Relaxed structures from a DFT study of gaseous IrCp(CO)(NH3); name: ammine(carbonyl)(cyclopentadienyl)iridium

They can include metastable forms and fragments. An ion may have rearranged or come apart. Learned potentials proposed many of the starting structures.

The neutral form of IrCp(CO)(NH3) (6 C, 8 H, 1 Ir, 1 N and 1 O atoms, singlet), relaxed in ωB97X-D3(BJ):
17
pbc="F F F"
Ir 0.058 0.241 -0.535
C -1.496 -1.197 0.015
C -0.234 -1.895 -0.137
C 0.642 -1.469 0.904
C -0.058 -0.451 1.631
C -1.404 -0.343 1.156
H -2.385 -1.361 -0.592
H -0.023 -2.665 -0.878
H 1.651 -1.83 1.098
H 0.35 0.103 2.479
H -2.192 0.284 1.569
C -0.019 0.575 -2.325
O -0.048 0.82 -3.462
N 1.149 2.063 -0.266
H 0.596 2.741 0.25
H 2.01 1.896 0.244
H 1.401 2.488 -1.152

The cation of IrCp(CO)(NH3) (6 C, 8 H, 1 Ir, 1 N and 1 O atoms, charge +1, doublet), relaxed in ωB97X-D3(BJ):
17
pbc="F F F"
Ir 0.064 0.29 -0.446
C -1.489 -1.166 -0.001
C -0.242 -1.855 -0.225
C 0.669 -1.471 0.808
C 0.002 -0.503 1.629
C -1.349 -0.361 1.172
H -2.394 -1.277 -0.598
H -0.042 -2.572 -1.021
H 1.695 -1.82 0.922
H 0.429 -0.012 2.503
H -2.116 0.277 1.609
C -0.178 0.53 -2.315
O -0.365 0.601 -3.435
N 1.181 2.093 -0.181
H 0.633 2.914 -0.434
H 1.488 2.225 0.779
H 2.016 2.108 -0.765

The anion of IrCp(CO)(NH3) (6 C, 8 H, 1 Ir, 1 N and 1 O atoms, charge -1, doublet), relaxed in ωB97X-D3(BJ):
17
pbc="F F F"
Ir 0.511 -0.738 -0.602
C -1.638 -1.1 -0.015
C -0.914 -2.221 0.503
C 0.032 -1.711 1.443
C -0.15 -0.295 1.577
C -1.173 0.088 0.656
H -2.441 -1.141 -0.751
H -1.044 -3.264 0.217
H 0.758 -2.309 1.997
H 0.388 0.366 2.255
H -1.559 1.098 0.515
C 0.987 -0.131 -2.229
O 1.296 0.293 -3.291
N 1.059 2.943 -0.387
H 2.052 3.061 -0.205
H 0.895 1.933 -0.303
H 0.942 3.129 -1.38
